Relaxed structures: Cmce KO(110) on Fd-3m C(100)

2 cells of KO(110) on 10 of C(100), with [1-10] along [011]; the film is strained by +4.9% and −2.1% in the plane and −1.2% along its normal. The learned potential PET-MAD placed the film on the substrate, for up to three pairs of terminations. DFT then relaxed up to 6 Å on each side of the interface, with the rest of the substrate held and the rest of the film rigid, and the same atoms of each slab alone.

The interface (160 C, 20 H, 32 K and 32 O atoms), relaxed in r2SCAN+rVV10:
244
Lattice="5.0329 0 0 0 12.5823 0 0 0 48" pbc="T T F"
H 2.271 1.26 6.866
H 4.787 1.26 6.866
H 2.271 3.776 6.866
H 4.787 3.776 6.866
H 2.271 6.292 6.866
H 4.787 6.292 6.866
H 2.271 8.809 6.866
H 4.787 8.809 6.866
H 2.271 11.325 6.866
H 4.787 11.325 6.866
H 1.155 1.256 7.631
H 3.671 1.256 7.631
H 1.155 3.772 7.631
H 3.671 3.772 7.631
H 1.155 6.288 7.631
H 3.671 6.288 7.631
H 1.155 8.805 7.631
H 3.671 8.805 7.631
H 1.155 11.321 7.631
H 3.671 11.321 7.631
C 0.148 1.259 7.883
C 2.665 1.259 7.883
C 0.148 3.775 7.883
C 2.665 3.775 7.883
C 0.148 6.292 7.883
C 2.665 6.292 7.883
C 0.148 8.808 7.883
C 2.665 8.808 7.883
C 0.148 11.325 7.883
C 2.665 11.325 7.883
C 2.511 0.001 8.718
C 5.028 0.001 8.718
C 2.511 2.517 8.718
C 5.028 2.517 8.718
C 2.511 5.034 8.718
C 5.028 5.034 8.718
C 2.511 7.55 8.718
C 5.028 7.55 8.718
C 2.511 10.066 8.718
C 5.028 10.066 8.718
C 1.256 0 9.617
C 3.773 0 9.617
C 1.256 2.517 9.617
C 3.773 2.517 9.617
C 1.256 5.033 9.617
C 3.773 5.033 9.617
C 1.256 7.55 9.617
C 3.773 7.55 9.617
C 1.256 10.066 9.617
C 3.773 10.066 9.617
C 1.259 1.258 10.5
C 3.775 1.258 10.5
C 1.259 3.775 10.5
C 3.775 3.775 10.5
C 1.259 6.291 10.5
C 3.775 6.291 10.5
C 1.259 8.807 10.5
C 3.775 8.807 10.5
C 1.259 11.324 10.5
C 3.775 11.324 10.5
C 0 1.258 11.388
C 2.516 1.258 11.388
C 0 3.774 11.388
C 2.516 3.774 11.388
C 0 6.291 11.388
C 2.516 6.291 11.388
C 0 8.807 11.388
C 2.516 8.807 11.388
C 0 11.324 11.388
C 2.516 11.324 11.388
C 0 0 12.274
C 2.517 0 12.274
C 0 2.517 12.274
C 2.517 2.517 12.274
C 0 5.033 12.274
C 2.517 5.033 12.274
C 0 7.549 12.274
C 2.517 7.549 12.274
C 0 10.066 12.274
C 2.517 10.066 12.274
C 1.258 0 13.164
C 3.775 0 13.164
C 1.258 2.517 13.164
C 3.775 2.517 13.164
C 1.258 5.033 13.164
C 3.775 5.033 13.164
C 1.258 7.549 13.164
C 3.775 7.549 13.164
C 1.258 10.066 13.164
C 3.775 10.066 13.164
C 1.258 1.258 14.053
C 3.775 1.258 14.053
C 1.258 3.775 14.053
C 3.775 3.775 14.053
C 1.258 6.291 14.053
C 3.775 6.291 14.053
C 1.258 8.808 14.053
C 3.775 8.808 14.053
C 1.258 11.324 14.053
C 3.775 11.324 14.053
C 0 1.258 14.943
C 2.517 1.258 14.943
C 0 3.775 14.943
C 2.517 3.775 14.943
C 0 6.291 14.943
C 2.517 6.291 14.943
C 0 8.808 14.943
C 2.517 8.808 14.943
C 0 11.324 14.943
C 2.517 11.324 14.943
C 0 0 15.833
C 2.517 0 15.833
C 0 2.517 15.833
C 2.517 2.517 15.833
C 0 5.033 15.833
C 2.517 5.033 15.833
C 0 7.549 15.833
C 2.517 7.549 15.833
C 0 10.066 15.833
C 2.517 10.066 15.833
C 1.258 0 16.723
C 3.775 0 16.723
C 1.258 2.517 16.723
C 3.775 2.517 16.723
C 1.258 5.033 16.723
C 3.775 5.033 16.723
C 1.258 7.549 16.723
C 3.775 7.549 16.723
C 1.258 10.066 16.723
C 3.775 10.066 16.723
C 1.244 1.257 17.606
C 3.788 1.256 17.608
C 1.246 3.779 17.609
C 3.787 3.78 17.614
C 1.247 6.293 17.611
C 3.788 6.29 17.614
C 1.247 8.804 17.615
C 3.786 8.805 17.619
C 1.247 11.323 17.608
C 3.79 11.323 17.609
C 2.513 1.254 18.428
C 2.511 3.785 18.438
C 2.517 6.291 18.444
C 2.518 11.323 18.432
C 2.512 8.8 18.453
C 0.002 1.254 18.57
C 0.003 3.782 18.572
C 0.007 6.289 18.573
C 0.004 8.807 18.579
C 0.005 11.318 18.572
C 2.511 2.518 19.246
C 2.517 5.051 19.294
C 2.525 7.528 19.301
C 2.518 10.071 19.273
C 2.524 12.577 19.264
C 0 2.516 19.502
C 0.007 5.037 19.521
C 0.013 7.544 19.521
C 0.001 10.067 19.523
C 0.004 12.576 19.514
C 1.344 2.519 20.311
C 3.681 2.516 20.285
C 1.357 5.045 20.341
C 3.696 5.051 20.322
C 1.371 7.536 20.328
C 3.706 7.51 20.339
C 1.349 10.07 20.342
C 3.684 10.072 20.309
C 1.356 12.578 20.323
C 3.688 12.57 20.311
C 1.829 1.262 20.986
C 3.215 1.265 20.966
C 1.83 3.772 20.992
C 3.222 3.767 20.972
C 1.826 8.803 21.027
C 3.231 8.804 20.976
C 1.845 11.333 21.019
C 3.355 6.266 21.145
C 3.26 11.321 21.063
C 1.788 6.286 21.171
O 1.196 6.499 22.455
K 4.218 7.598 23.236
O 1.39 12.138 23.28
K 4.16 0.582 23.38
O 1.426 5.497 23.517
K 3.811 4.275 23.633
K 2.99 10.311 23.919
O 0.691 11.432 24.361
O 4.119 2.249 25.437
K 1.609 1.095 25.45
K 1.511 7.406 25.478
O 3.928 8.384 25.596
O 3.263 3.207 26.226
K 0.717 4.222 26.271
O 3.071 9.28 26.442
K 0.509 10.336 26.526
K 3.98 1.063 27.8
O 1.355 6.256 27.843
K 3.913 7.278 27.921
O 1.392 12.543 27.868
K 2.996 4.25 28.737
O 0.523 5.375 28.736
K 2.996 10.542 28.737
O 0.523 11.666 28.736
K 1.359 1.114 30.22
O 3.836 2.231 30.218
K 1.359 7.405 30.22
O 3.836 8.522 30.218
O 2.947 3.07 31.108
K 0.385 4.198 31.104
O 2.947 9.361 31.108
K 0.385 10.489 31.104
K 3.782 1.041 32.587
O 1.228 6.22 32.591
K 3.782 7.332 32.587
O 1.228 12.511 32.591
K 2.812 4.25 33.477
O 0.34 5.375 33.476
K 2.812 10.542 33.477
O 0.34 11.666 33.476
K 1.175 1.114 34.96
O 3.653 2.231 34.957
K 1.175 7.405 34.96
O 3.653 8.522 34.957
O 2.763 3.07 35.847
K 0.202 4.198 35.844
O 2.763 9.361 35.847
K 0.202 10.489 35.844
K 3.602 1.028 37.319
K 3.602 7.319 37.319
O 1.006 6.249 37.379
O 1.006 12.54 37.379
K 2.625 4.256 38.151
K 2.625 10.547 38.151
O 0.169 5.344 38.258
O 0.169 11.635 38.258
O 3.407 2.211 39.635
O 3.407 8.502 39.635
K 1.076 1.093 39.731
K 1.076 7.384 39.731
O 2.517 3.131 40.448
O 2.517 9.422 40.448
K 4.964 4.001 40.571
K 4.964 10.292 40.571

The strained slab of Cmce KO(110) alone (32 K and 32 O atoms), relaxed in r2SCAN+rVV10:
64
Lattice="5.0329 0 0 0 12.5823 0 0 0 30.72" pbc="T T F"
K 3.804 0.992 6.64
K 3.805 7.282 6.64
O 1.227 0.132 6.782
O 1.228 6.421 6.781
K 2.664 4.373 7.484
K 2.664 10.667 7.487
O 0.323 5.502 7.573
O 0.322 11.795 7.574
O 3.549 2.337 8.946
O 3.549 8.628 8.946
K 1.098 1.261 9.064
K 1.099 7.551 9.064
O 2.73 3.238 9.839
O 2.73 9.528 9.84
K 0.137 4.315 9.875
K 0.137 10.605 9.876
K 3.521 1.161 11.344
K 3.521 7.452 11.344
O 0.945 0.078 11.39
O 0.945 6.37 11.39
K 2.556 4.361 12.251
O 0.083 5.485 12.251
K 2.556 10.652 12.251
O 0.083 11.776 12.251
K 0.919 1.224 13.734
O 3.397 2.341 13.732
K 0.919 7.515 13.734
O 3.397 8.632 13.732
O 2.507 3.18 14.622
K 4.979 4.308 14.618
O 2.507 9.471 14.622
K 4.979 10.599 14.618
O 0.788 0.039 16.105
K 3.342 1.151 16.101
O 0.788 6.33 16.105
K 3.342 7.442 16.101
K 2.373 4.361 16.991
O 4.933 5.485 16.99
K 2.373 10.652 16.991
O 4.933 11.776 16.99
K 0.736 1.224 18.474
O 3.213 2.341 18.471
K 0.736 7.515 18.474
O 3.213 8.632 18.471
O 2.324 3.18 19.361
K 4.795 4.308 19.358
O 2.324 9.471 19.361
K 4.795 10.599 19.358
K 3.162 1.138 20.833
K 3.162 7.429 20.833
O 0.566 0.068 20.893
O 0.566 6.359 20.893
K 2.185 4.366 21.665
K 2.185 10.657 21.665
O 4.763 5.454 21.773
O 4.763 11.745 21.773
O 2.967 2.321 23.149
O 2.967 8.613 23.149
K 0.637 1.203 23.245
K 0.637 7.494 23.245
O 2.078 3.241 23.962
O 2.078 9.532 23.962
K 4.524 4.111 24.085
K 4.524 10.402 24.085
